Relaxed structures from a DFT study of interstitial Na at the Si core of the basal 90° Shockley partial in SiC (P63mc)

They can include metastable forms and reference structures, such as a clean host or a free molecule. Learned potentials proposed many of the starting structures, and made any amorphous part.

The defect in the dipole's cell (C448NaSi448, charge +3), relaxed in r2SCAN:
897
Lattice="19.5527 -20.1928 -1.5565 17.7566 20.1928 1.5522 0 0 12.3107" pbc="T T T"
Si 8.973 -2.384 -0.185
C 8.888 -5.502 -0.064
C 17.585 -17.964 -0.013
Si 19.38 -17.338 -0.008
C 19.458 -15.448 -0.01
Si 15.948 -14.787 -0.01
Si 21.249 -14.822 -0.011
C 15.972 -12.902 -0.01
C 21.284 -12.921 -0.013
Si 14.209 -12.267 -0.012
Si 19.515 -12.287 -0.012
Si 24.854 -12.314 -0.02
C 14.204 -10.399 -0.013
C 19.52 -10.396 -0.012
C 24.865 -10.401 -0.014
Si 12.429 -9.785 -0.014
Si 17.742 -9.764 -0.011
Si 23.083 -9.761 -0.012
Si 28.435 -9.773 -0.017
C 12.41 -7.914 -0.019
C 17.719 -7.873 -0.011
C 23.075 -7.848 -0.009
C 28.446 -7.841 -0.011
Si 8.882 -7.349 -0.036
Si 14.169 -7.28 -0.012
Si 19.486 -7.244 -0.01
Si 24.857 -7.213 -0.009
Si 30.241 -7.226 -0.02
C 14.127 -5.405 -0.009
C 19.432 -5.352 -0.008
C 24.831 -5.293 -0.005
C 30.272 -5.305 -0.027
Si 10.643 -4.885 -0.02
Si 5.41 -4.81 -0.022
Si 15.87 -4.748 -0.007
Si 21.193 -4.713 -0.011
Si 32.094 -4.705 -0.014
Si 26.622 -4.649 0.025
C 10.651 -3.055 -0.009
C 5.491 -2.924 -0.019
C 15.77 -2.857 0
C 21.073 -2.814 -0.018
C 32.184 -2.793 -0.021
Si 13.983 -2.253 0.003
Si 3.792 -2.237 0.011
Si 19.249 -2.199 -0.01
Si 24.639 -2.128 0.01
Si 30.414 -2.128 -0.041
C 13.781 -0.366 0.027
C 19.043 -0.313 -0.007
C 36.01 -0.306 -0.005
C 26.586 -2.698 0.079
C 4.055 -0.345 0.072
Si 5.935 0.245 0.124
Si 11.987 0.229 0.07
Si 27.189 0.556 0.365
Si 9.404 0.205 1.201
Si 24.923 0.631 1.339
C 8.071 -3.026 1.362
C 8.966 2.095 1.413
C 20.235 -17.98 1.534
C 22.122 -15.466 1.53
C 16.812 -15.43 1.528
Si 23.923 -14.851 1.522
Si 18.592 -14.804 1.528
C 13.328 -12.876 1.529
C 18.625 -12.911 1.527
C 23.954 -12.94 1.521
Si 16.86 -12.276 1.527
Si 22.18 -12.297 1.526
C 11.549 -10.407 1.526
C 16.86 -10.396 1.527
C 22.19 -10.396 1.527
C 27.54 -10.413 1.522
Si 9.772 -9.801 1.523
Si 15.084 -9.772 1.527
Si 20.407 -9.765 1.528
Si 25.761 -9.764 1.525
C 9.764 -7.94 1.511
C 15.061 -7.892 1.525
C 20.388 -7.865 1.529
C 25.763 -7.837 1.53
Si 11.528 -7.321 1.526
Si 16.821 -7.256 1.529
Si 22.162 -7.237 1.529
Si 27.554 -7.21 1.532
C 6.256 -5.453 1.515
C 11.507 -5.462 1.529
C 16.769 -5.371 1.531
C 22.112 -5.338 1.53
C 27.568 -5.282 1.543
Si 8.029 -4.874 1.457
Si 13.239 -4.785 1.529
Si 18.52 -4.728 1.531
Si 23.881 -4.704 1.526
Si 29.411 -4.701 1.531
C 2.89 -2.87 1.542
C 13.165 -2.895 1.541
C 18.407 -2.833 1.533
C 23.743 -2.801 1.515
C 29.527 -2.798 1.523
Si 6.373 -2.356 1.526
Si 11.393 -2.309 1.525
Si 16.601 -2.216 1.541
Si 21.903 -2.178 1.523
Si 27.771 -2.22 1.541
Si 33.131 -2.183 1.528
C 21.673 -0.291 1.519
C 33.37 -0.286 1.506
Si 19.868 0.333 1.533
Si 35.179 0.34 1.529
Si 29.974 0.409 1.518
C 14.379 2.178 1.55
C 19.716 2.223 1.539
C 24.892 2.438 1.542
Si 5.186 2.798 1.544
Si 10.751 2.757 1.515
Si 16.147 2.823 1.545
Si 21.451 2.878 1.537
Si 31.877 2.906 1.546
C 5.249 4.697 1.536
C 10.687 4.659 1.53
C 16.065 4.713 1.542
C 21.391 4.756 1.542
C 31.927 4.784 1.544
Si 7.058 5.306 1.508
Si 12.468 5.314 1.539
Si 17.832 5.358 1.541
Si 23.136 5.42 1.549
Si 28.428 5.472 1.548
C 7.078 7.228 1.526
C 12.444 7.224 1.54
C 17.797 7.252 1.542
C 23.116 7.291 1.546
C 28.426 7.327 1.543
Si 10.655 7.848 1.537
Si 16.011 7.869 1.542
Si 21.337 7.895 1.543
Si 26.65 7.926 1.547
C 10.659 9.767 1.541
C 16.007 9.764 1.543
C 21.328 9.769 1.542
C 26.643 9.781 1.538
Si 14.23 10.397 1.543
Si 19.556 10.398 1.543
Si 24.866 10.39 1.539
C 14.253 12.307 1.546
C 19.572 12.289 1.544
C 24.865 12.254 1.535
Si 16.043 12.925 1.546
Si 21.347 12.901 1.542
C 16.099 14.823 1.549
C 21.39 14.783 1.543
Si 17.896 15.447 1.549
C 11.153 -0.42 1.592
C 1.345 -0.317 1.552
C 16.387 -0.331 1.558
Si 3.157 0.305 1.568
Si 14.563 0.286 1.583
C 3.354 2.195 1.552
C 30.099 2.295 1.558
Si 26.665 3.008 1.601
C 26.665 4.852 1.574
C 18.008 17.346 1.556
Si 16.262 17.99 1.552
C 28.228 -0.241 1.711
C 6.744 -0.521 1.759
C 8.275 -0.525 2.471
Na 26.346 -0.677 2.631
Si 8.807 -2.355 2.905
Si 8.882 -7.336 3.045
C 8.877 -5.477 3.019
Si 10.617 -4.829 3.049
C 30.836 -0.252 3.02
C 24.307 -0.226 3
Si 7.943 2.719 2.971
C 7.954 4.641 3.026
C 17.582 -17.964 3.068
Si 19.377 -17.337 3.071
C 19.456 -15.447 3.068
Si 15.96 -14.772 3.068
Si 21.246 -14.821 3.067
C 15.98 -12.893 3.068
C 21.283 -12.921 3.065
Si 14.212 -12.269 3.069
Si 19.513 -12.287 3.067
Si 24.856 -12.316 3.058
C 14.207 -10.401 3.067
C 19.519 -10.397 3.067
C 24.867 -10.403 3.064
Si 12.432 -9.789 3.064
Si 17.741 -9.766 3.067
Si 23.083 -9.764 3.066
Si 28.435 -9.773 3.064
C 12.417 -7.924 3.059
C 17.717 -7.874 3.068
C 23.073 -7.851 3.068
C 28.445 -7.84 3.074
Si 14.171 -7.281 3.063
Si 19.484 -7.246 3.069
Si 24.855 -7.217 3.069
Si 30.241 -7.227 3.077
C 14.131 -5.405 3.064
C 19.43 -5.354 3.071
C 24.826 -5.298 3.07
C 30.273 -5.305 3.088
Si 5.41 -4.816 3.064
Si 15.87 -4.746 3.07
Si 21.191 -4.717 3.07
Si 26.627 -4.671 3.08
Si 32.099 -4.71 3.076
C 5.496 -2.938 3.073
C 10.573 -2.935 3.056
C 15.766 -2.853 3.078
C 21.071 -2.817 3.07
C 26.596 -2.763 3.078
C 32.197 -2.807 3.082
Si 3.786 -2.247 3.081
Si 13.974 -2.247 3.085
Si 19.248 -2.2 3.074
Si 24.542 -2.207 3.065
Si 30.439 -2.126 3.078
C 13.695 -0.366 3.14
C 3.971 -0.349 3.111
C 19.041 -0.314 3.073
C 36.006 -0.304 3.078
Si 5.767 0.243 3.147
Si 0.513 0.324 3.095
Si 17.235 0.314 3.086
Si 22.487 0.372 3.055
Si 32.593 0.368 3.057
C 6.068 2.131 3.068
C 11.66 2.12 3.086
C 17.065 2.205 3.082
C 22.337 2.256 3.08
C 32.722 2.258 3.079
Si 2.494 2.833 3.094
Si 13.449 2.783 3.089
Si 18.814 2.848 3.078
Si 34.501 2.878 3.079
Si 24.044 2.957 3.103
Si 29.306 3.029 3.091
C 13.376 4.681 3.08
C 18.738 4.732 3.08
C 24.024 4.815 3.1
C 29.308 4.865 3.083
Si 9.759 5.276 3.065
Si 15.154 5.335 3.082
Si 20.492 5.382 3.082
Si 25.777 5.459 3.106
Si 31.082 5.451 3.083
C 9.758 7.205 3.075
C 15.122 7.238 3.081
C 20.462 7.266 3.082
C 25.768 7.317 3.09
Si 7.979 7.856 3.069
Si 13.332 7.856 3.081
Si 18.679 7.881 3.081
Si 23.99 7.914 3.085
Si 29.312 7.928 3.082
C 13.333 9.764 3.083
C 18.672 9.767 3.082
C 23.982 9.775 3.079
Si 11.555 10.408 3.081
Si 16.898 10.398 3.082
Si 22.209 10.395 3.08
C 11.572 12.336 3.084
C 16.919 12.297 3.084
C 22.216 12.274 3.08
Si 13.371 12.941 3.084
Si 18.701 12.917 3.084
Si 23.99 12.872 3.073
C 13.417 14.847 3.086
C 18.755 14.809 3.087
Si 20.541 15.428 3.084
Si 15.23 15.46 3.088
C 15.336 17.363 3.09
Si 18.914 17.978 3.095
Si 11.816 0.22 3.187
C 27.549 2.396 3.152
Si 28.028 0.655 3.53
Si 8.339 0.215 4.293
C 8.056 -3.005 4.495
Si 30.075 0.558 4.511
C 8.795 2.082 4.503
C 20.232 -17.978 4.61
C 22.12 -15.464 4.605
C 16.809 -15.432 4.608
Si 18.591 -14.805 4.608
Si 23.922 -14.85 4.597
C 13.323 -12.886 4.607
C 18.624 -12.912 4.607
C 23.954 -12.94 4.597
Si 16.86 -12.276 4.608
Si 22.18 -12.297 4.603
C 11.549 -10.407 4.603
C 16.859 -10.396 4.608
C 22.19 -10.397 4.605
C 27.539 -10.415 4.6
Si 9.773 -9.802 4.598
Si 15.084 -9.771 4.606
Si 20.407 -9.764 4.606
Si 25.761 -9.764 4.603
C 9.765 -7.942 4.583
C 15.06 -7.89 4.604
C 20.389 -7.864 4.607
C 25.761 -7.837 4.608
Si 11.527 -7.319 4.589
Si 16.821 -7.256 4.607
Si 22.163 -7.235 4.608
Si 27.548 -7.202 4.616
C 6.257 -5.46 4.597
C 11.506 -5.456 4.582
C 16.768 -5.371 4.609
C 22.116 -5.335 4.61
C 27.541 -5.264 4.629
Si 8.021 -4.865 4.556
Si 13.245 -4.796 4.603
Si 18.52 -4.729 4.61
Si 23.889 -4.702 4.617
Si 29.347 -4.632 4.61
C 2.892 -2.864 4.622
C 13.179 -2.917 4.613
C 18.405 -2.834 4.614
C 23.77 -2.791 4.631
C 29.351 -2.64 4.605
Si 11.412 -2.363 4.625
Si 6.376 -2.297 4.609
Si 16.602 -2.217 4.617
Si 21.911 -2.179 4.615
Si 33.142 -2.182 4.613
C 1.358 -0.317 4.644
C 16.4 -0.331 4.624
C 21.675 -0.295 4.593
C 33.371 -0.286 4.612
Si 14.588 0.288 4.64
Si 19.867 0.332 4.611
Si 35.175 0.341 4.619
Si 25.07 0.425 4.611
C 3.368 2.189 4.636
C 14.394 2.18 4.623
C 19.712 2.222 4.618
C 24.953 2.303 4.624
C 30.166 2.406 4.626
Si 10.682 2.684 4.599
Si 5.206 2.783 4.628
Si 16.154 2.826 4.621
Si 21.446 2.877 4.619
Si 31.919 2.956 4.621
C 10.654 4.618 4.61
C 5.256 4.687 4.616
C 16.069 4.715 4.619
C 21.389 4.756 4.622
C 26.662 4.842 4.647
C 31.95 4.817 4.62
Si 7.065 5.292 4.588
Si 12.451 5.294 4.616
Si 17.834 5.36 4.619
Si 23.131 5.43 4.628
Si 28.428 5.462 4.632
C 7.08 7.219 4.604
C 12.436 7.214 4.618
C 17.798 7.253 4.62
C 23.113 7.297 4.625
C 28.426 7.321 4.623
Si 10.653 7.848 4.614
Si 16.012 7.87 4.62
Si 21.335 7.897 4.622
Si 26.65 7.924 4.626
C 10.659 9.768 4.619
C 16.007 9.765 4.621
C 21.326 9.771 4.62
C 26.643 9.779 4.616
Si 14.23 10.399 4.621
Si 19.555 10.399 4.621
Si 24.867 10.391 4.617
C 14.253 12.309 4.623
C 19.571 12.288 4.622
C 24.866 12.258 4.611
Si 16.043 12.926 4.623
Si 21.346 12.9 4.62
C 16.099 14.823 4.626
C 21.389 14.781 4.622
Si 17.896 15.449 4.627
C 18.007 17.349 4.633
Si 16.261 17.991 4.632
Si 27.415 -2.11 4.682
C 6.592 -0.402 4.688
Si 3.184 0.3 4.669
Si 26.666 2.995 4.673
C 11.021 -0.533 4.836
C 26.913 -0.218 4.767
C 9.481 -0.554 5.513
Si 8.973 -2.384 5.97
C 17.582 -17.964 6.146
Si 19.379 -17.338 6.149
C 19.457 -15.448 6.147
Si 15.945 -14.789 6.145
Si 21.248 -14.822 6.145
C 15.97 -12.904 6.145
C 21.284 -12.921 6.143
Si 14.208 -12.269 6.145
Si 19.514 -12.287 6.145
Si 24.854 -12.314 6.136
C 14.204 -10.4 6.144
C 19.52 -10.396 6.145
C 24.865 -10.401 6.142
Si 12.429 -9.786 6.142
Si 17.742 -9.765 6.145
Si 23.083 -9.762 6.144
Si 28.435 -9.773 6.141
C 12.41 -7.915 6.136
C 17.718 -7.873 6.146
C 23.075 -7.848 6.146
C 28.445 -7.841 6.149
Si 8.882 -7.349 6.12
Si 14.169 -7.28 6.143
Si 19.486 -7.245 6.147
Si 24.857 -7.213 6.148
Si 30.238 -7.22 6.14
C 8.888 -5.502 6.092
C 14.127 -5.405 6.146
C 19.431 -5.353 6.148
C 30.265 -5.295 6.136
Si 10.643 -4.885 6.136
Si 5.41 -4.81 6.134
Si 15.87 -4.748 6.149
Si 21.192 -4.715 6.15
Si 32.089 -4.702 6.144
C 10.651 -3.055 6.146
C 5.491 -2.924 6.137
C 32.171 -2.79 6.14
Si 30.391 -2.124 6.131
C 24.247 -0.263 6.11
C 30.671 -0.227 6.095
Si 22.473 0.361 6.136
Si 32.53 0.376 6.134
C 11.686 2.121 6.141
Si 7.954 2.723 6.091
C 7.958 4.644 6.125
Si 9.759 5.28 6.144
Si 7.979 7.856 6.147
C 24.829 -5.294 6.155
Si 26.619 -4.641 6.184
C 15.769 -2.857 6.156
C 21.071 -2.816 6.153
C 26.565 -2.691 6.241
Si 13.983 -2.253 6.158
Si 3.792 -2.237 6.167
Si 19.248 -2.2 6.154
Si 24.642 -2.132 6.173
C 13.78 -0.366 6.182
C 4.054 -0.345 6.227
C 19.044 -0.314 6.157
C 36.008 -0.305 6.157
Si 11.986 0.229 6.226
Si 0.506 0.326 6.172
Si 17.227 0.313 6.168
C 6.099 2.141 6.184
C 17.062 2.204 6.163
C 22.344 2.25 6.151
C 32.71 2.258 6.16
C 27.519 2.357 6.218
Si 2.491 2.836 6.169
Si 13.461 2.794 6.153
Si 18.814 2.846 6.16
Si 24.056 2.95 6.152
Si 34.496 2.875 6.161
Si 29.28 2.964 6.176
C 13.38 4.687 6.155
C 18.737 4.731 6.159
C 24.026 4.808 6.159
C 29.296 4.825 6.168
Si 15.156 5.338 6.156
Si 20.492 5.38 6.161
Si 31.07 5.436 6.16
Si 25.778 5.456 6.179
C 9.759 7.208 6.152
C 15.123 7.239 6.158
C 20.461 7.265 6.16
C 25.769 7.315 6.167
Si 13.333 7.855 6.156
Si 18.679 7.881 6.16
Si 23.991 7.913 6.163
Si 29.312 7.928 6.16
C 13.335 9.762 6.158
C 18.671 9.767 6.16
C 23.983 9.774 6.157
Si 11.557 10.404 6.159
Si 16.898 10.398 6.16
Si 22.209 10.395 6.158
C 11.578 12.324 6.165
C 16.919 12.298 6.162
C 22.217 12.273 6.157
Si 13.373 12.939 6.165
Si 18.701 12.918 6.162
Si 23.991 12.869 6.152
C 13.423 14.843 6.169
C 18.755 14.81 6.165
Si 20.542 15.431 6.163
Si 15.232 15.459 6.167
C 15.342 17.361 6.171
Si 18.916 17.979 6.176
Si 5.935 0.245 6.279
Si 27.187 0.549 6.499
Si 9.404 0.205 7.356
C 8.071 -3.026 7.517
Si 8.029 -4.874 7.612
Si 25.055 0.541 7.579
C 8.966 2.095 7.568
C 20.234 -17.98 7.69
C 22.121 -15.466 7.685
C 16.807 -15.431 7.684
Si 23.923 -14.851 7.678
Si 18.589 -14.805 7.684
C 13.325 -12.883 7.684
C 18.623 -12.912 7.683
C 23.954 -12.94 7.677
Si 16.858 -12.278 7.683
Si 22.18 -12.297 7.681
C 11.548 -10.408 7.682
C 16.859 -10.398 7.683
C 22.191 -10.396 7.683
C 27.54 -10.413 7.678
Si 9.772 -9.802 7.678
Si 15.084 -9.773 7.683
Si 20.408 -9.764 7.684
Si 25.761 -9.763 7.681
C 9.764 -7.94 7.666
C 15.061 -7.893 7.681
C 20.39 -7.863 7.685
C 25.763 -7.837 7.686
Si 11.528 -7.322 7.681
Si 16.821 -7.256 7.684
Si 22.165 -7.232 7.685
Si 27.55 -7.203 7.69
C 6.256 -5.454 7.671
C 11.507 -5.462 7.684
C 16.769 -5.372 7.687
C 22.117 -5.333 7.687
C 27.558 -5.274 7.701
Si 13.239 -4.785 7.684
Si 18.52 -4.729 7.688
Si 23.888 -4.686 7.691
Si 29.387 -4.672 7.687
C 2.89 -2.87 7.697
C 13.164 -2.896 7.696
C 18.405 -2.835 7.692
C 23.776 -2.784 7.693
C 29.455 -2.764 7.686
Si 6.373 -2.356 7.681
Si 11.393 -2.309 7.681
Si 16.6 -2.217 7.698
Si 21.929 -2.181 7.689
Si 33.122 -2.184 7.686
C 11.152 -0.42 7.747
C 1.346 -0.318 7.708
C 16.384 -0.331 7.714
C 21.69 -0.295 7.685
C 33.354 -0.286 7.672
Si 3.158 0.305 7.724
Si 14.561 0.285 7.738
Si 19.878 0.331 7.695
Si 35.173 0.342 7.69
Si 29.937 0.408 7.666
C 3.354 2.194 7.707
C 14.378 2.178 7.705
C 19.721 2.222 7.696
C 30.089 2.29 7.711
C 24.916 2.384 7.703
Si 5.186 2.798 7.7
Si 10.751 2.757 7.67
Si 16.146 2.824 7.701
Si 21.458 2.874 7.694
Si 31.869 2.904 7.698
Si 26.664 3.005 7.749
C 5.249 4.697 7.691
C 10.687 4.659 7.686
C 16.064 4.713 7.697
C 21.393 4.753 7.699
C 26.665 4.849 7.727
C 31.923 4.781 7.699
Si 7.058 5.306 7.664
Si 12.468 5.314 7.694
Si 17.831 5.359 7.697
Si 23.139 5.415 7.705
Si 28.428 5.467 7.703
C 7.078 7.227 7.682
C 12.444 7.224 7.696
C 17.796 7.252 7.698
C 23.117 7.288 7.701
C 28.426 7.324 7.698
Si 10.655 7.848 7.693
Si 16.01 7.869 7.698
Si 21.337 7.894 7.699
Si 26.65 7.925 7.703
C 10.659 9.767 7.697
C 16.007 9.764 7.699
C 21.328 9.769 7.697
C 26.643 9.78 7.693
Si 14.23 10.397 7.699
Si 19.556 10.398 7.698
Si 24.867 10.39 7.695
C 14.253 12.306 7.703
C 19.572 12.289 7.699
C 24.865 12.254 7.69
Si 16.043 12.925 7.702
Si 21.347 12.901 7.697
C 16.099 14.823 7.705
C 21.39 14.783 7.698
Si 17.896 15.447 7.705
C 18.007 17.347 7.712
Si 16.261 17.99 7.71
Si 27.66 -2.113 7.753
C 6.745 -0.521 7.914
C 28.161 -0.246 7.855
C 8.275 -0.525 8.627
Si 8.807 -2.355 9.06
Si 7.943 2.719 9.127
C 17.578 -17.964 9.222
Si 19.376 -17.337 9.226
C 19.455 -15.448 9.223
Si 15.954 -14.777 9.224
Si 21.246 -14.821 9.222
C 15.976 -12.897 9.223
C 21.283 -12.921 9.22
Si 14.21 -12.272 9.224
Si 19.513 -12.286 9.222
Si 24.856 -12.316 9.213
C 14.206 -10.403 9.222
C 19.52 -10.396 9.223
C 24.867 -10.402 9.219
Si 12.432 -9.79 9.219
Si 17.741 -9.766 9.222
Si 23.084 -9.761 9.221
Si 28.434 -9.771 9.219
C 12.417 -7.925 9.214
C 17.718 -7.874 9.223
C 23.077 -7.847 9.224
C 28.444 -7.837 9.228
Si 8.882 -7.336 9.2
Si 14.171 -7.281 9.218
Si 19.486 -7.244 9.224
Si 24.858 -7.21 9.224
Si 30.238 -7.22 9.23
C 8.877 -5.477 9.175
C 14.13 -5.406 9.219
C 19.432 -5.353 9.226
C 24.833 -5.292 9.225
C 30.265 -5.295 9.238
Si 5.41 -4.816 9.22
Si 10.616 -4.829 9.204
Si 15.869 -4.747 9.226
Si 21.194 -4.714 9.225
Si 32.092 -4.707 9.229
Si 26.622 -4.636 9.229
C 5.496 -2.938 9.228
C 10.573 -2.935 9.211
C 15.764 -2.854 9.233
C 21.077 -2.818 9.225
C 32.182 -2.801 9.234
C 26.576 -2.691 9.228
Si 3.787 -2.247 9.236
Si 13.973 -2.247 9.24
Si 19.253 -2.202 9.229
Si 24.681 -2.13 9.2
Si 30.408 -2.134 9.226
C 19.039 -0.316 9.225
C 30.779 -0.254 9.179
C 36.006 -0.304 9.233
C 24.408 -0.241 9.154
Si 17.235 0.313 9.239
Si 22.532 0.367 9.203
Si 32.568 0.377 9.218
C 6.068 2.131 9.223
C 11.66 2.12 9.241
C 17.066 2.205 9.236
C 22.352 2.25 9.233
C 32.708 2.258 9.236
Si 2.494 2.833 9.249
Si 13.449 2.783 9.245
Si 18.815 2.848 9.232
Si 34.495 2.878 9.235
Si 29.283 3.003 9.244
C 7.954 4.641 9.181
C 13.375 4.681 9.236
C 18.737 4.732 9.235
C 29.299 4.847 9.239
Si 9.759 5.276 9.22
Si 15.153 5.335 9.237
Si 20.492 5.381 9.235
Si 31.073 5.441 9.238
C 9.758 7.205 9.23
C 15.121 7.238 9.237
C 20.461 7.266 9.236
C 25.769 7.315 9.245
Si 7.978 7.857 9.225
Si 13.332 7.857 9.237
Si 18.679 7.881 9.236
Si 23.991 7.914 9.239
Si 29.311 7.926 9.238
C 13.333 9.765 9.238
C 18.672 9.767 9.237
C 23.983 9.775 9.234
Si 11.555 10.41 9.237
Si 16.898 10.398 9.238
Si 22.21 10.395 9.235
C 11.571 12.338 9.24
C 16.92 12.297 9.24
C 22.217 12.274 9.235
Si 13.37 12.943 9.24
Si 18.701 12.917 9.239
Si 23.99 12.872 9.228
C 13.415 14.849 9.242
C 18.755 14.809 9.242
Si 20.542 15.428 9.24
Si 15.227 15.461 9.243
C 15.33 17.365 9.246
C 13.694 -0.366 9.295
C 3.972 -0.349 9.267
Si 5.768 0.242 9.302
Si 11.816 0.22 9.342
Si 0.514 0.324 9.251
C 27.526 2.372 9.301
Si 24.063 2.943 9.252
C 24.029 4.806 9.252
Si 25.779 5.455 9.26
Si 18.915 17.978 9.251
Si 27.847 0.573 9.563
Si 8.339 0.215 10.448
C 9.764 -7.942 10.739
Si 11.527 -7.319 10.744
C 11.505 -5.456 10.737
Si 8.021 -4.865 10.711
C 8.057 -3.005 10.651
C 21.679 -0.295 10.727
Si 25.108 0.407 10.734
Si 30.011 0.542 10.669
C 8.795 2.081 10.658
Si 7.065 5.292 10.743
C 20.233 -17.978 10.763
C 22.121 -15.464 10.759
C 16.808 -15.433 10.762
Si 18.59 -14.805 10.763
Si 23.922 -14.85 10.752
C 13.323 -12.887 10.763
C 18.624 -12.912 10.761
C 23.954 -12.939 10.752
Si 16.859 -12.277 10.762
Si 22.18 -12.296 10.758
C 11.549 -10.408 10.758
C 16.859 -10.397 10.762
C 22.191 -10.395 10.76
C 27.539 -10.414 10.754
Si 9.773 -9.802 10.753
Si 15.084 -9.771 10.76
Si 20.409 -9.762 10.761
Si 25.761 -9.763 10.758
C 15.061 -7.89 10.759
C 20.392 -7.86 10.762
C 25.762 -7.835 10.762
Si 16.821 -7.256 10.761
Si 22.168 -7.229 10.762
Si 27.546 -7.196 10.766
C 6.257 -5.46 10.752
C 16.768 -5.371 10.764
C 22.125 -5.326 10.764
C 27.538 -5.253 10.777
Si 13.245 -4.797 10.758
Si 18.52 -4.729 10.764
Si 23.901 -4.679 10.761
Si 29.345 -4.627 10.764
C 2.893 -2.864 10.777
C 13.178 -2.917 10.768
C 18.404 -2.835 10.766
C 23.813 -2.768 10.756
C 29.346 -2.64 10.763
Si 11.412 -2.363 10.781
Si 6.377 -2.297 10.764
Si 16.602 -2.217 10.771
Si 21.938 -2.178 10.756
Si 33.14 -2.183 10.761
Si 27.399 -2.082 10.814
C 6.593 -0.402 10.844
C 1.361 -0.318 10.798
C 16.399 -0.331 10.777
C 33.362 -0.287 10.758
Si 3.185 0.3 10.824
Si 14.587 0.288 10.795
Si 19.87 0.332 10.754
Si 35.173 0.342 10.771
C 3.369 2.189 10.791
C 14.394 2.18 10.778
C 19.714 2.222 10.769
C 24.955 2.295 10.784
C 30.134 2.381 10.781
Si 10.682 2.684 10.754
Si 5.206 2.783 10.784
Si 16.154 2.826 10.775
Si 21.449 2.876 10.766
Si 31.9 2.943 10.778
Si 26.664 2.987 10.829
C 10.654 4.618 10.765
C 5.257 4.687 10.771
C 16.069 4.715 10.774
C 21.39 4.756 10.773
C 26.663 4.837 10.803
C 31.939 4.807 10.777
Si 12.45 5.294 10.771
Si 17.834 5.36 10.774
Si 23.131 5.433 10.775
Si 28.427 5.456 10.787
C 7.08 7.219 10.76
C 12.435 7.214 10.773
C 17.798 7.253 10.775
C 23.112 7.299 10.776
C 28.426 7.317 10.778
Si 10.652 7.848 10.769
Si 16.012 7.87 10.775
Si 21.334 7.898 10.775
Si 26.651 7.923 10.781
C 10.658 9.768 10.773
C 16.007 9.765 10.776
C 21.326 9.771 10.774
C 26.643 9.778 10.771
Si 14.231 10.399 10.776
Si 19.555 10.399 10.776
Si 24.868 10.391 10.772
C 14.254 12.309 10.777
C 19.571 12.288 10.777
C 24.866 12.258 10.767
Si 16.043 12.926 10.778
Si 21.346 12.9 10.775
C 16.099 14.824 10.78
C 21.389 14.781 10.777
Si 17.896 15.449 10.781
C 18.007 17.349 10.788
Si 16.26 17.991 10.785
C 26.908 -0.231 10.935
C 11.021 -0.534 10.991
C 9.481 -0.554 11.668
C 24.217 -0.259 12.222
C 30.671 -0.229 12.239
Si 7.955 2.723 12.246
Si 0.507 0.326 12.323
Si 17.227 0.313 12.319
Si 22.451 0.362 12.268
Si 32.533 0.376 12.284
C 6.099 2.14 12.339
C 11.687 2.121 12.297
C 17.062 2.205 12.316
C 22.338 2.254 12.303
C 32.706 2.257 12.312
Si 2.491 2.836 12.323
Si 13.461 2.795 12.308
Si 18.814 2.846 12.312
Si 34.495 2.875 12.315
Si 24.043 2.974 12.29
Si 29.273 2.961 12.339
C 7.958 4.644 12.281
C 13.38 4.687 12.311
C 18.737 4.731 12.313
C 24.022 4.824 12.307
C 29.294 4.823 12.326
Si 9.759 5.28 12.3
Si 15.156 5.338 12.311
Si 20.492 5.381 12.313
Si 31.068 5.434 12.318
Si 25.78 5.456 12.334
C 9.759 7.208 12.307
C 15.123 7.239 12.313
C 20.462 7.266 12.314
C 25.769 7.315 12.322
Si 7.978 7.857 12.301
Si 13.333 7.855 12.311
Si 18.679 7.881 12.314
Si 23.991 7.913 12.316
Si 29.311 7.928 12.315
C 13.335 9.762 12.313
C 18.671 9.767 12.315
C 23.983 9.774 12.312
Si 11.557 10.404 12.312
Si 16.898 10.398 12.315
Si 22.209 10.395 12.313
C 11.578 12.324 12.315
C 16.919 12.298 12.317
C 22.217 12.273 12.313
Si 13.373 12.939 12.317
Si 18.701 12.918 12.317
Si 23.991 12.869 12.308
C 13.423 14.844 12.319
C 18.755 14.81 12.319
Si 20.542 15.43 12.318
Si 15.232 15.46 12.32
C 15.341 17.362 12.323
Si 18.917 17.979 12.331
C 27.513 2.36 12.384
